Relaxed surfaces of YMgO (Cmce)

Miller indices refer to the conventional cell with roughly a = 15.9 Å, b = 5.7 Å, c = 5.7 Å. A slab's termination, or an adsorbate's site, needn't be the most stable one. Unless it was free, the lattice is the bulk crystal's, which may come from another functional.

A (510) slab (16 Mg, 16 O and 16 Y atoms), relaxed in r2SCAN with the first 20 atoms held:
48
Lattice="5.6501 0 0 0 16.1569 0 0 0 27.4226" pbc="T T F"
Mg 4.666 4.783 11.49
Y 2.825 10.227 11.791
O 1.413 11.961 11.996
O 4.238 11.957 11.999
Y 2.825 13.691 12.204
Mg 0.985 2.978 12.505
Mg 3.81 2.328 12.871
Y 0 7.772 13.172
O 1.413 9.506 13.377
O 4.238 9.502 13.379
Y 0 11.235 13.584
Mg 1.84 0.523 13.886
Mg 4.666 16.03 14.251
Y 2.825 5.317 14.552
O 4.238 7.046 14.76
O 1.413 7.051 14.757
Y 2.825 8.78 14.965
Mg 0.985 14.224 15.266
Mg 3.81 13.574 15.631
Y 0 2.861 15.933
Y 0.019 1.581 7.769
O 1.363 3.248 7.988
O 4.338 3.25 7.995
Y 0.027 4.816 8.397
Y 2.832 15.238 9.092
O 1.42 0.736 9.24
O 4.248 0.734 9.231
Y 2.845 2.595 9.436
Mg 0.875 8.42 9.649
Mg 3.781 7.417 9.862
Y 0.019 12.634 10.458
O 1.411 14.36 10.54
O 4.251 14.356 10.532
Y 0.003 16.14 10.848
Mg 1.836 5.657 11.114
O 1.419 4.624 16.136
O 4.233 4.621 16.141
Y 0.005 6.322 16.322
Mg 4.814 11.211 16.9
Y 2.829 0.609 17.016
Mg 1.974 11.728 16.951
O 1.486 2.144 17.376
O 4.175 2.14 17.385
Y 2.829 3.841 17.66
Mg 0.691 9.113 18.159
Mg 3.497 9.214 18.618
Mg 2.013 6.726 19.284
Mg 4.819 6.621 19.575

A (531) slab (28 Mg, 28 O and 28 Y atoms), relaxed in r2SCAN with the first 34 atoms held:
84
Lattice="10.1269 0 0 -2.2369 16.0247 0 0 0 25.9391" pbc="T T F"
Y 4.702 6.632 10.756
Y -1.48 14.644 10.756
O 0.35 0.808 11.026
Mg 6.939 3.863 10.991
O 4.293 8.823 11.03
O 2.718 6.609 11.803
Mg 0.072 11.569 11.842
O 6.662 14.623 11.807
Mg 8.831 8.993 12.002
Y 8.492 0.788 12.077
Y 2.31 8.8 12.077
Y 1.549 2.208 12.309
Y 5.494 10.22 12.309
Mg 5.156 2.015 12.384
Mg 1.55 15.463 12.544
O 1.141 4.399 12.583
O 5.087 12.409 12.579
O 9.693 2.184 13.356
Mg 7.047 7.145 13.396
O 3.51 10.199 13.36
Y 9.284 4.376 13.63
Mg 5.678 4.569 13.555
Y 3.103 12.388 13.63
Y 2.342 5.796 13.862
Mg -0.234 13.615 13.937
Y 6.287 13.808 13.862
O 1.935 7.985 14.132
Mg 8.525 11.039 14.097
O 5.879 15.999 14.136
Mg 3.895 2.721 14.949
O 0.357 5.775 14.913
O 4.304 13.785 14.909
Y -0.05 7.964 15.183
Y 3.895 15.976 15.183
Mg 4.57 15.26 7.7
Mg 3.135 12.753 7.786
O 2.784 1.728 8.013
Y 7.133 7.666 8.036
O 6.722 9.713 8.012
Y 1.025 15.709 8.003
Mg 8.785 4.531 8.59
Mg 7.319 1.951 8.699
O 5.249 7.546 8.806
O -0.865 15.539 8.822
Y 0.773 1.604 9.001
Y 4.7 9.651 9.012
Mg 1.34 10.809 9.113
Y 3.903 3.073 9.323
Y 7.851 11.062 9.314
Mg 0.08 8.219 9.373
O 3.53 5.138 9.618
O 7.511 13.123 9.646
Mg 5.621 0.034 10.272
O 1.9 3.008 10.28
O 5.859 11.009 10.28
Mg 1.933 13.395 10.444
Y 1.568 5.214 10.541
Y 5.533 13.226 10.522
Mg 8.39 6.388 10.849
Mg 2.444 0.196 15.09
Y 9.266 1.37 15.398
Y 3.064 9.383 15.418
Mg 6.663 9.213 15.495
O 8.933 3.575 15.659
Mg 5.213 6.549 15.667
O 2.738 11.599 15.659
O 7.304 1.446 16.321
O 1.086 9.486 16.293
Y 6.931 3.51 16.616
Y 0.746 11.546 16.626
Mg -1.61 14.389 16.566
Mg 7.257 11.799 16.826
Y -0.066 4.979 16.938
Y 3.897 12.957 16.928
O -0.665 7.069 17.117
O 3.348 15.062 17.134
Mg 3.515 4.632 17.24
Mg 2.049 2.052 17.35
O 8.05 4.855 17.926
Y 7.572 6.899 17.936
O 1.875 12.895 17.927
Y 1.464 14.942 17.903
Mg 4.027 7.348 18.239
Mg 5.462 9.855 18.153

A (100) slab (8 Mg, 8 O and 8 Y atoms), relaxed in r2SCAN:
24
Lattice="5.6335 0 0 0 5.6501 0 0 0 31.1363" pbc="T T F"
Mg 0.005 2.83 8.364
Mg 2.822 5.645 8.364
Y 0.005 0 10.582
Y 2.822 2.825 10.582
O 1.412 1.411 11.622
O 4.229 1.414 11.622
O 1.415 4.236 11.622
O 4.232 4.24 11.622
Y 2.822 0 12.651
Y 0.005 2.825 12.651
Mg 1.022 1 15.567
Mg 3.839 1.825 15.567
Mg 1.795 3.825 15.569
Mg 4.612 4.65 15.569
Y 2.812 0 18.486
Y 5.629 2.825 18.486
O 1.402 1.411 19.514
O 4.218 1.414 19.514
O 1.405 4.236 19.515
O 4.221 4.239 19.515
Y 5.628 0 20.554
Y 2.812 2.825 20.554
Mg 2.811 0.005 22.772
Mg 5.628 2.82 22.772

A (510) slab (16 Mg, 16 O and 16 Y atoms), relaxed in r2SCAN with the first 20 atoms held:
48
Lattice="5.6501 0 0 0 16.1569 0 0 0 25.978" pbc="T T F"
O 1.413 2.14 10.917
O 4.238 2.136 10.92
Y 2.825 3.87 11.125
Mg 0.985 9.314 11.426
Mg 3.81 8.664 11.791
Y 0 14.108 12.092
O 1.413 15.842 12.298
O 4.238 15.837 12.3
Y 0 1.414 12.505
Mg 1.84 6.858 12.806
Mg 4.666 6.208 13.172
Y 2.825 11.652 13.473
O 1.413 13.386 13.678
O 4.238 13.382 13.68
Y 2.825 15.116 13.886
Mg 0.985 4.403 14.187
Mg 3.81 3.753 14.552
Y 0 9.197 14.853
O 1.413 10.931 15.058
O 4.238 10.927 15.061
Mg 3.579 0.564 7.536
Y 2.872 5.309 8.009
O 1.516 6.995 8.209
O 4.187 7.009 8.231
Mg 0.82 15.14 8.46
Y 2.836 8.555 8.643
Mg 3.755 13.792 8.812
Y 5.646 2.773 9.347
O 1.428 4.501 9.434
O 4.268 4.531 9.497
Y 0.032 6.343 9.668
Mg 1.559 12.013 9.713
Mg 4.407 11.195 10.34
Y 2.829 0.4 10.746
Y 0.004 12.666 15.232
Mg 1.582 1.872 15.638
Mg 4.384 1.054 16.265
Y 2.857 6.724 16.31
O 1.443 8.536 16.481
O 4.253 8.565 16.544
Y 2.821 10.294 16.631
Mg 0.93 15.431 17.166
Y 0.011 4.512 17.335
Mg 3.645 14.084 17.518
O 1.362 6.058 17.747
O 4.341 6.072 17.769
Y 0.047 7.758 17.969
Mg 0.754 12.503 18.442
